Relaxed crystal structures

Sr2Fe3O3Se2 (Pbam), relaxed in r2SCAN:
{"group": "Pbam", "cell": {"a": 7.807, "b": 10.278, "c": 3.947}, "sites": [["Sr", "4g", 0.0913, 0.3495, 0], ["Fe", "2a", 0, 0, 0], ["Fe", "4h", 0.2434, 0.5867, 0.5], ["O", "2d", 0, 0.5, 0.5], ["O", "4g", 0.2331, 0.0818, 0], ["Se", "4h", 0.0987, 0.8345, 0.5]]}

Sr3Fe2MoO9 (C2/m), relaxed in r2SCAN:
{"group": "C2/m", "cell": {"a": 17.538, "b": 7.916, "c": 5.54, "beta": 108.26}, "sites": [["Sr", "4g", 0, 0.2371, 0], ["Sr", "8j", 0.1601, 0.2429, 0.6572], ["Fe", "2c", 0, 0, 0.5], ["Fe", "2d", 0, 0.5, 0.5], ["Fe", "4i", 0.1626, 0, 0.1613], ["Mo", "4i", 0.332, 0, 0.8351], ["O", "4h", 0, 0.2553, 0.5], ["O", "4i", 0.0775, 0, 0.3047], ["O", "4i", 0.0937, 0, 0.8219], ["O", "4i", 0.2424, 0, 0.5344], ["O", "4i", 0.2659, 0, 0.0487], ["O", "4i", 0.4025, 0, 0.6289], ["O", "4i", 0.4255, 0, 0.1301], ["O", "8j", 0.17, 0.2576, 0.169]]}
